Relaxed structures: K2TlPO4

Films of K2TlPO4 with (100) faces were cut to different thicknesses. Each has the bulk's composition, and bare surfaces. Indices refer to the conventional cell of the ordered crystal (Imm2). The in-plane lattice was held at the bulk's, and all atoms relaxed.

K2TlPO4 (Imm2), relaxed in r2SCAN+D4:
{"group": "Imm2", "cell": {"a": 5.64, "b": 8.031, "c": 5.995}, "sites": [["K", "4d", 0, 0.2398, 0.0048], ["O", "4c", 0.2233, 0.5, 0.2933], ["O", "4d", 0, 0.3412, 0.5896], ["P", "2b", 0, 0.5, 0.4456], ["Tl", "2a", 0, 0, 0.4903]]}

The (100) surface of K2TlPO4 (Imm2), 5.7 Å film, relaxed in HSE06:
16
Lattice="8.1922 0 0 0 6.0698 0 0 0 18.3696" pbc="T T F"
K 1.824 2.852 7.29
K 6.368 2.852 7.29
O 0 4.372 8.035
Tl 4.096 0.049 8.066
O 1.268 0.503 8.231
O 6.924 0.503 8.231
O 4.096 2.554 8.183
P 0 5.808 8.634
P 4.096 2.774 9.736
O 2.828 3.538 10.138
O 5.364 3.538 10.138
O 0 5.589 10.186
O 4.096 1.337 10.334
Tl 0 3.084 10.304
K 2.272 5.887 11.08
K 5.92 5.887 11.08

The (100) surface of K2TlPO4 (Imm2), 5.7 Å film, relaxed in PBEsol:
16
Lattice="8.0368 0 0 0 6.0164 0 0 0 18.3696" pbc="T T F"
K 1.8 2.827 7.255
K 6.236 2.827 7.255
O 0 4.349 7.985
O 4.018 2.491 8.172
Tl 4.018 5.992 8.156
O 1.275 0.542 8.267
O 6.762 0.542 8.267
P 0 5.768 8.646
P 4.018 2.76 9.724
O 2.744 3.55 10.103
O 5.293 3.55 10.103
Tl 0 2.983 10.214
O 0 5.499 10.198
O 4.018 1.341 10.385
K 2.218 5.835 11.115
K 5.819 5.835 11.115

The (100) surface of K2TlPO4 (Imm2), 5.7 Å film, relaxed in r2SCAN:
16
Lattice="8.0717 0 0 0 6.0249 0 0 0 18.3696" pbc="T T F"
K 1.785 2.833 7.262
K 6.286 2.833 7.262
O 0 4.38 8.021
O 4.036 2.468 8.128
Tl 4.036 5.988 8.108
O 1.268 0.548 8.344
O 6.803 0.548 8.344
P 0 5.777 8.703
P 4.036 2.764 9.667
O 2.768 3.56 10.025
O 5.304 3.56 10.025
O 0 5.481 10.242
O 4.036 1.367 10.349
Tl 0 2.975 10.262
K 2.25 5.845 11.108
K 5.821 5.845 11.108

The (100) surface of K2TlPO4 (Imm2), 5.7 Å film, relaxed in r2SCAN+D4:
16
Lattice="8.031 0 0 0 5.995 0 0 0 18.3696" pbc="T T F"
K 1.782 2.82 7.239
K 6.249 2.82 7.239
O 0 4.356 8.013
O 4.016 2.456 8.134
Tl 4.016 5.94 8.119
O 1.267 0.553 8.34
O 6.764 0.553 8.34
P 0 5.75 8.699
P 4.016 2.752 9.671
O 2.749 3.55 10.029
O 5.282 3.55 10.029
O 0 5.453 10.236
Tl 0 2.943 10.251
O 4.016 1.358 10.357
K 2.234 5.818 11.131
K 5.797 5.818 11.131

The (100) surface of K2TlPO4 (Imm2), 8.5 Å film, relaxed in HSE06:
24
Lattice="8.1922 0 0 0 6.0698 0 0 0 21.2037" pbc="T T F"
O 0 4.717 6.639
K 1.806 3.041 7.684
K 6.386 3.041 7.684
Tl 4.096 0.022 7.805
P 0 5.702 7.798
O 1.278 0.509 7.86
O 6.914 0.509 7.86
O 0 4.83 9.115
O 4.096 1.829 9.33
K 1.86 0.052 10.602
K 6.332 0.052 10.602
P 4.096 2.749 10.602
Tl 0 3.043 10.602
O 2.827 3.608 10.602
O 5.365 3.608 10.602
O 4.096 1.829 11.873
O 0 4.83 12.089
O 1.278 0.509 13.344
O 6.914 0.509 13.344
Tl 4.096 0.022 13.399
P 0 5.702 13.406
K 1.806 3.041 13.519
K 6.386 3.041 13.519
O 0 4.717 14.565

The (100) surface of K2TlPO4 (Imm2), 8.5 Å film, relaxed in PBEsol:
24
Lattice="8.0368 0 0 0 6.0164 0 0 0 21.2037" pbc="T T F"
O 0 4.661 6.639
K 1.801 3.024 7.721
K 6.236 3.024 7.721
P 0 5.648 7.806
O 1.287 0.519 7.879
O 6.75 0.519 7.879
Tl 4.018 5.963 7.886
O 0 4.775 9.135
O 4.018 1.823 9.32
K 1.816 0.069 10.602
K 6.221 0.069 10.602
P 4.018 2.744 10.602
Tl 0 2.982 10.602
O 2.742 3.614 10.602
O 5.295 3.614 10.602
O 4.018 1.823 11.884
O 0 4.775 12.068
O 1.287 0.519 13.325
O 6.75 0.519 13.325
Tl 4.018 5.963 13.318
P 0 5.648 13.398
K 1.801 3.024 13.483
K 6.236 3.024 13.483
O 0 4.661 14.564

The (100) surface of K2TlPO4 (Imm2), 8.5 Å film, relaxed in r2SCAN:
24
Lattice="8.0717 0 0 0 6.0249 0 0 0 21.2037" pbc="T T F"
O 0 4.694 6.639
K 1.812 3.033 7.716
K 6.26 3.033 7.716
P 0 5.661 7.812
O 1.281 0.516 7.89
O 6.791 0.516 7.89
Tl 4.036 5.968 7.88
O 0 4.776 9.124
O 4.036 1.82 9.328
K 1.832 0.071 10.602
K 6.24 0.071 10.602
P 4.036 2.739 10.602
Tl 0 2.982 10.602
O 2.766 3.605 10.602
O 5.305 3.605 10.602
O 4.036 1.82 11.876
O 0 4.776 12.08
O 1.281 0.516 13.313
O 6.791 0.516 13.313
Tl 4.036 5.968 13.324
P 0 5.661 13.392
K 1.812 3.033 13.488
K 6.26 3.033 13.488
O 0 4.694 14.565

The (100) surface of K2TlPO4 (Imm2), 8.5 Å film, relaxed in r2SCAN+D4:
24
Lattice="8.031 0 0 0 5.995 0 0 0 21.2037" pbc="T T F"
O 0 4.675 6.64
K 1.812 3.022 7.715
K 6.219 3.022 7.715
P 0 5.634 7.818
O 1.28 0.519 7.901
O 6.751 0.519 7.901
Tl 4.016 5.92 7.895
O 0 4.744 9.125
O 4.016 1.809 9.329
K 1.824 0.074 10.602
K 6.207 0.074 10.602
P 4.016 2.727 10.602
Tl 0 2.952 10.602
O 2.748 3.593 10.602
O 5.284 3.593 10.602
O 4.016 1.809 11.875
O 0 4.744 12.079
O 1.28 0.519 13.303
O 6.751 0.519 13.303
Tl 4.016 5.92 13.309
P 0 5.634 13.386
K 1.812 3.022 13.488
K 6.219 3.022 13.488
O 0 4.675 14.564

The (100) surface of K2TlPO4 (Imm2), 11.3 Å film, relaxed in HSE06:
32
Lattice="8.1922 0 0 0 6.0698 0 0 0 24.0378" pbc="T T F"
O 0 5.276 6.709
K 1.813 3.362 7.365
K 6.379 3.362 7.365
Tl 4.096 0.432 7.83
P 0 5.967 8.064
O 1.247 0.794 8.308
O 6.946 0.794 8.308
O 4.096 2.826 8.503
O 0 4.817 9.15
P 4.096 2.547 10.048
O 4.096 0.992 10.191
Tl 0 2.449 10.205
O 2.828 3.128 10.687
O 5.364 3.128 10.687
K 1.998 5.626 10.782
K 6.194 5.626 10.782
K 2.098 2.591 13.256
K 6.094 2.591 13.256
O 1.268 0.093 13.351
O 6.924 0.093 13.351
O 0 4.026 13.847
Tl 4.096 5.484 13.833
P 0 5.582 13.989
O 4.096 1.782 14.887
O 0 5.861 15.535
O 2.849 3.829 15.73
O 5.343 3.829 15.73
P 4.096 2.932 15.973
Tl 0 3.467 16.208
K 2.283 0.327 16.673
K 5.91 0.327 16.673
O 4.096 2.241 17.328

The (100) surface of K2TlPO4 (Imm2), 11.3 Å film, relaxed in PBEsol:
32
Lattice="8.0368 0 0 0 6.0164 0 0 0 24.0378" pbc="T T F"
O 0 5.251 6.704
K 1.776 3.328 7.403
K 6.261 3.328 7.403
Tl 4.018 0.372 7.892
P 0 5.919 8.078
O 1.255 0.806 8.346
O 6.782 0.806 8.346
O 4.018 2.773 8.5
O 0 4.745 9.155
P 4.018 2.524 10.06
O 4.018 0.966 10.249
Tl 0 2.433 10.227
O 2.742 3.127 10.691
O 5.294 3.127 10.691
K 1.934 5.586 10.804
K 6.103 5.586 10.804
K 2.084 2.578 13.234
K 5.953 2.578 13.234
O 1.276 0.118 13.347
O 6.761 0.118 13.347
O 0 3.974 13.788
Tl 4.018 5.442 13.811
P 0 5.532 13.978
O 4.018 1.736 14.883
O 0 5.781 15.538
O 2.764 3.814 15.692
O 5.273 3.814 15.692
P 4.018 2.911 15.959
Tl 0 3.38 16.146
K 2.242 0.319 16.635
K 5.795 0.319 16.635
O 4.018 2.243 17.333

The (100) surface of K2TlPO4 (Imm2), 11.3 Å film, relaxed in r2SCAN:
32
Lattice="8.0717 0 0 0 6.0249 0 0 0 24.0378" pbc="T T F"
O 0 5.271 6.74
K 1.779 3.321 7.42
K 6.293 3.321 7.42
Tl 4.036 0.302 7.939
P 0 5.927 8.112
O 1.249 0.796 8.384
O 6.822 0.796 8.384
O 4.036 2.695 8.471
O 0 4.749 9.177
P 4.036 2.535 10.032
O 4.036 0.998 10.306
Tl 0 2.46 10.27
O 2.766 3.17 10.621
O 5.306 3.17 10.621
K 1.925 5.618 10.844
K 6.146 5.618 10.844
K 2.11 2.606 13.194
K 5.961 2.606 13.194
O 1.27 0.158 13.417
O 6.802 0.158 13.417
O 0 4.01 13.732
Tl 4.036 5.472 13.768
P 0 5.548 14.006
O 4.036 1.737 14.86
O 0 5.708 15.567
O 2.786 3.808 15.654
O 5.285 3.808 15.654
P 4.036 2.914 15.925
Tl 0 3.314 16.099
K 2.257 0.308 16.618
K 5.814 0.308 16.618
O 4.036 2.258 17.298

The (100) surface of K2TlPO4 (Imm2), 11.3 Å film, relaxed in r2SCAN+D4:
32
Lattice="8.031 0 0 0 5.995 0 0 0 24.0378" pbc="T T F"
O 0 5.256 6.749
K 1.768 3.295 7.422
K 6.263 3.295 7.422
Tl 4.016 0.27 7.972
P 0 5.899 8.127
O 1.249 0.794 8.405
O 6.782 0.794 8.405
O 4.016 2.666 8.477
O 0 4.714 9.181
P 4.016 2.526 10.038
O 4.016 0.994 10.335
Tl 0 2.456 10.295
O 2.747 3.169 10.62
O 5.284 3.169 10.62
K 1.904 5.598 10.858
K 6.127 5.598 10.858
K 2.111 2.601 13.18
K 5.92 2.601 13.18
O 1.269 0.172 13.418
O 6.762 0.172 13.418
O 0 3.991 13.703
Tl 4.016 5.453 13.743
P 0 5.524 13.999
O 4.016 1.717 14.857
O 2.767 3.792 15.633
O 5.264 3.792 15.633
O 0 5.664 15.56
P 4.016 2.901 15.911
Tl 0 3.267 16.066
K 2.248 0.297 16.615
K 5.783 0.297 16.615
O 4.016 2.259 17.289

The (100) surface of K2TlPO4 (Imm2), 14.2 Å film, relaxed in HSE06:
40
Lattice="8.1922 0 0 0 6.0698 0 0 0 26.8719" pbc="T T F"
O 0 4.699 6.697
Tl 4.096 -0.001 7.717
K 1.819 3.023 7.702
K 6.373 3.023 7.702
O 1.278 0.489 7.916
O 6.915 0.489 7.916
P 0 5.682 7.856
O 4.096 1.885 9.126
O 0 4.816 9.179
P 4.096 2.733 10.447
O 2.824 3.59 10.481
O 5.368 3.59 10.481
K 1.914 0.028 10.597
K 6.278 0.028 10.597
Tl 0 3.026 10.648
O 4.096 1.759 11.665
O 0 4.857 12.187
Tl 4.096 0.054 13.436
O 1.277 0.564 13.436
O 6.915 0.564 13.436
K 2.145 3.053 13.436
K 6.047 3.053 13.436
P 0 5.773 13.436
O 0 4.857 14.685
O 4.096 1.759 15.206
Tl 0 3.026 16.224
K 1.914 0.028 16.274
K 6.278 0.028 16.274
P 4.096 2.733 16.425
O 2.824 3.59 16.391
O 5.368 3.59 16.391
O 4.096 1.885 17.746
O 0 4.816 17.693
O 1.278 0.489 18.956
O 6.915 0.489 18.956
P 0 5.682 19.016
Tl 4.096 -0.001 19.155
K 1.819 3.023 19.17
K 6.373 3.023 19.17
O 0 4.699 20.175

The (100) surface of K2TlPO4 (Imm2), 14.2 Å film, relaxed in PBEsol:
40
Lattice="8.0368 0 0 0 6.0164 0 0 0 26.8719" pbc="T T F"
O 0 4.629 6.715
K 1.809 2.99 7.747
K 6.227 2.99 7.747
Tl 4.018 5.91 7.827
O 1.286 0.488 7.947
O 6.75 0.488 7.947
P 0 5.618 7.879
O 4.018 1.822 9.172
O 0 4.755 9.217
P 4.018 2.72 10.47
O 2.739 3.588 10.471
O 5.298 3.588 10.471
K 1.876 0.048 10.618
K 6.16 0.048 10.618
Tl 0 2.969 10.67
O 4.018 1.787 11.732
O 0 4.822 12.177
Tl 4.018 0.056 13.436
O 1.285 0.597 13.436
O 6.752 0.597 13.436
K 2.106 3.066 13.436
K 5.931 3.066 13.436
P 0 5.742 13.436
O 0 4.822 14.694
O 4.018 1.787 15.14
Tl 0 2.969 16.202
K 1.876 0.048 16.254
K 6.16 0.048 16.254
P 4.018 2.72 16.402
O 2.739 3.588 16.401
O 5.298 3.588 16.401
O 4.018 1.822 17.7
O 0 4.755 17.655
O 1.286 0.488 18.925
O 6.75 0.488 18.925
P 0 5.618 18.992
Tl 4.018 5.91 19.045
K 1.809 2.99 19.125
K 6.227 2.99 19.125
O 0 4.629 20.157

The (100) surface of K2TlPO4 (Imm2), 14.2 Å film, relaxed in r2SCAN:
40
Lattice="8.0717 0 0 0 6.0249 0 0 0 26.8719" pbc="T T F"
O 0 4.668 6.712
K 1.819 3.004 7.737
K 6.253 3.004 7.737
Tl 4.036 5.921 7.822
P 0 5.635 7.885
O 1.28 0.49 7.96
O 6.792 0.49 7.96
O 4.036 1.813 9.189
O 0 4.757 9.203
P 4.036 2.717 10.473
O 2.763 3.581 10.47
O 5.309 3.581 10.47
K 1.892 0.051 10.624
K 6.18 0.051 10.624
Tl 0 2.968 10.664
O 4.036 1.795 11.733
O 0 4.824 12.185
Tl 4.036 0.047 13.436
O 1.279 0.582 13.436
O 6.793 0.582 13.436
K 2.11 3.073 13.436
K 5.961 3.073 13.436
P 0 5.741 13.436
O 0 4.824 14.687
O 4.036 1.795 15.139
K 1.892 0.051 16.248
K 6.18 0.051 16.248
Tl 0 2.968 16.208
P 4.036 2.717 16.399
O 2.763 3.581 16.402
O 5.309 3.581 16.402
O 4.036 1.813 17.683
O 0 4.757 17.669
O 1.28 0.49 18.912
O 6.792 0.49 18.912
P 0 5.635 18.987
K 1.819 3.004 19.134
K 6.253 3.004 19.134
Tl 4.036 5.921 19.05
O 0 4.668 20.16

The (100) surface of K2TlPO4 (Imm2), 14.2 Å film, relaxed in r2SCAN+D4:
40
Lattice="8.031 0 0 0 5.995 0 0 0 26.8719" pbc="T T F"
O 0 4.655 6.723
K 1.817 2.996 7.746
K 6.214 2.996 7.746
Tl 4.016 5.878 7.849
P 0 5.612 7.903
O 1.279 0.496 7.983
O 6.752 0.496 7.983
O 4.016 1.807 9.201
O 0 4.727 9.214
P 4.016 2.704 10.488
O 2.744 3.568 10.488
O 5.287 3.568 10.488
K 1.884 0.053 10.638
K 6.147 0.053 10.638
Tl 0 2.937 10.67
O 4.016 1.777 11.743
O 0 4.793 12.186
Tl 4.016 0.026 13.436
O 1.278 0.58 13.436
O 6.753 0.58 13.436
K 2.099 3.059 13.436
K 5.932 3.059 13.436
P 0 5.71 13.436
O 0 4.793 14.686
O 4.016 1.777 15.129
K 1.884 0.053 16.233
K 6.147 0.053 16.233
Tl 0 2.937 16.202
P 4.016 2.704 16.384
O 2.744 3.568 16.384
O 5.287 3.568 16.384
O 4.016 1.807 17.671
O 0 4.727 17.658
O 1.279 0.496 18.889
O 6.752 0.496 18.889
P 0 5.612 18.969
Tl 4.016 5.878 19.023
K 1.817 2.996 19.126
K 6.214 2.996 19.126
O 0 4.655 20.148
